Relaxed structures from a DFT study of SiI4 adsorbed on Co/Si-terminated CoSi(100)

They can include metastable forms and reference structures, such as a clean host or a free molecule. Learned potentials proposed many of the starting structures, and made any amorphous part.

A slab (Co48I4Si49), relaxed in rev-vdW-DF2 with the first 48 atoms held:
101
Lattice="12.4992 0 0 -3.1248 9.3744 0 0 0 25" pbc="T T F"
Co 0 2.219 6
Co 6.25 2.219 6
Co 3.125 5.344 6
Co 9.374 5.344 6
Co 0 8.469 6
Co 6.25 8.469 6
Si 0.983 0 6.055
Si 7.232 0 6.055
Si 4.107 3.125 6.055
Si 10.357 3.125 6.055
Si 0.983 6.25 6.055
Si 7.232 6.25 6.055
Si 4.687 0.58 6.874
Si 10.937 0.58 6.874
Co 2.468 1.562 6.929
Co 8.718 1.562 6.929
Si 1.562 3.704 6.874
Si 7.812 3.704 6.874
Co -0.657 4.687 6.929
Co 5.593 4.687 6.929
Si -1.562 6.829 6.874
Si 4.687 6.829 6.874
Co 2.468 7.812 6.929
Co 8.718 7.812 6.929
Co 4.687 2.468 8.21
Co 10.937 2.468 8.21
Co 1.562 5.593 8.21
Co 7.812 5.593 8.21
Co -1.562 8.718 8.21
Co 4.687 8.718 8.21
Si 0.58 1.562 8.264
Si 6.829 1.562 8.264
Si 3.704 4.687 8.264
Si 9.954 4.687 8.264
Si 0.58 7.812 8.264
Si 6.829 7.812 8.264
Co 5.344 0 9.139
Co 11.594 0 9.139
Si 3.125 0.983 9.084
Si 9.374 0.983 9.084
Co 2.219 3.125 9.139
Co 8.469 3.125 9.139
Si 0 4.107 9.084
Si 6.25 4.107 9.084
Co -0.906 6.25 9.139
Co 5.344 6.25 9.139
Si 3.125 7.232 9.084
Si 9.374 7.232 9.084
Co 0.009 2.225 10.428
Co 6.267 2.209 10.425
Co 3.146 5.341 10.424
Co 9.383 5.345 10.429
Co 0.026 8.474 10.416
Co 6.265 8.461 10.423
Si 0.987 0.005 10.467
Si 4.111 3.119 10.484
Si 10.357 3.129 10.488
Si 0.995 6.249 10.476
Si 7.234 6.244 10.499
Si 4.115 9.369 10.487
Si 4.722 0.555 11.316
Si 10.943 0.567 11.324
Co 8.732 1.532 11.307
Co 2.465 1.558 11.346
Si 1.58 3.697 11.318
Si 7.816 3.686 11.309
Co 5.613 4.648 11.308
Co -0.656 4.694 11.337
Si -1.549 6.81 11.305
Si 4.706 6.806 11.305
Co 2.494 7.797 11.328
Co 8.713 7.811 11.328
Co -1.525 8.703 12.548
Co 4.709 2.454 12.586
Co 10.963 2.49 12.608
Co 1.602 5.6 12.586
Co 7.855 5.601 12.63
Co 4.744 8.727 12.609
Si 0.569 1.531 12.763
Si 9.974 4.649 12.847
Si 0.595 7.753 12.764
Si 6.829 1.512 12.851
Si 3.719 4.628 12.851
Si 6.852 7.782 12.853
Si 3.189 0.877 13.447
Co 8.442 3.054 13.422
Co 5.33 6.174 13.409
Si 9.459 7.167 13.429
Si 9.453 0.943 13.458
Co 2.182 3.03 13.533
Si 6.322 4.032 13.47
Si 0.074 4.061 13.457
Co -0.908 6.165 13.543
Si 3.233 7.144 13.469
Co 2.21 9.232 13.523
Co 8.492 9.268 13.529
Si 2.426 0.285 15.684
I 12.115 0.232 16.014
I -0.647 6.708 16.017
I 5.353 0.068 16.066
I 2.348 3.078 16.091

A slab (Co48I4Si49), relaxed in rev-vdW-DF2 with the first 48 atoms held:
101
Lattice="12.4992 0 0 -3.1248 9.3744 0 0 0 25" pbc="T T F"
Co 0 2.219 6
Co 6.25 2.219 6
Co 3.125 5.344 6
Co 9.374 5.344 6
Co 0 8.469 6
Co 6.25 8.469 6
Si 0.983 0 6.055
Si 7.232 0 6.055
Si 4.107 3.125 6.055
Si 10.357 3.125 6.055
Si 0.983 6.25 6.055
Si 7.232 6.25 6.055
Si 4.687 0.58 6.874
Si 10.937 0.58 6.874
Co 2.468 1.562 6.929
Co 8.718 1.562 6.929
Si 1.562 3.704 6.874
Si 7.812 3.704 6.874
Co -0.657 4.687 6.929
Co 5.593 4.687 6.929
Si -1.562 6.829 6.874
Si 4.687 6.829 6.874
Co 2.468 7.812 6.929
Co 8.718 7.812 6.929
Co 4.687 2.468 8.21
Co 10.937 2.468 8.21
Co 1.562 5.593 8.21
Co 7.812 5.593 8.21
Co -1.562 8.718 8.21
Co 4.687 8.718 8.21
Si 0.58 1.562 8.264
Si 6.829 1.562 8.264
Si 3.704 4.687 8.264
Si 9.954 4.687 8.264
Si 0.58 7.812 8.264
Si 6.829 7.812 8.264
Co 5.344 0 9.139
Co 11.594 0 9.139
Si 3.125 0.983 9.084
Si 9.374 0.983 9.084
Co 2.219 3.125 9.139
Co 8.469 3.125 9.139
Si 0 4.107 9.084
Si 6.25 4.107 9.084
Co -0.906 6.25 9.139
Co 5.344 6.25 9.139
Si 3.125 7.232 9.084
Si 9.374 7.232 9.084
Co 0.024 2.214 10.41
Co 6.268 2.215 10.42
Co 3.131 5.335 10.432
Co 9.388 5.358 10.429
Co 0.02 8.468 10.423
Co 6.262 8.47 10.43
Si 4.109 3.121 10.487
Si 10.363 3.134 10.463
Si 0.98 6.235 10.502
Si 7.234 6.259 10.491
Si -2.132 9.371 10.483
Si 4.11 9.368 10.499
Si 4.711 0.559 11.299
Si 10.955 0.563 11.306
Co 2.497 1.542 11.319
Co 8.718 1.561 11.32
Si 1.568 3.678 11.334
Si 7.826 3.696 11.319
Co -0.645 4.657 11.316
Co 5.604 4.657 11.303
Si -1.547 6.82 11.309
Si 4.693 6.811 11.305
Co 2.486 7.77 11.314
Co 8.724 7.819 11.352
Co 10.978 2.472 12.536
Co 4.757 2.481 12.599
Co 1.57 5.575 12.625
Co 7.839 5.611 12.599
Co -1.51 8.737 12.597
Co 4.737 8.722 12.628
Si 0.584 1.538 12.766
Si 3.7 4.636 12.838
Si 9.968 4.665 12.801
Si 6.867 1.538 12.854
Si 0.612 7.77 12.866
Si 6.861 7.772 12.864
Si 9.465 0.929 13.419
Co -0.937 6.205 13.417
Co 5.323 6.175 13.416
Co 2.225 9.307 13.401
Si 3.249 0.903 13.453
Co 2.229 2.976 13.488
Co 8.505 3.018 13.503
Si 6.338 4.064 13.45
Si 3.205 7.153 13.467
Si 9.469 7.184 13.486
Co 8.467 9.312 13.539
Si 0.02 4.038 13.588
Si -0.617 3.208 15.909
I 9.102 3.423 15.938
I 11.851 0.516 16.033
I 2.329 3.048 16.003
I -0.609 4.044 18.29
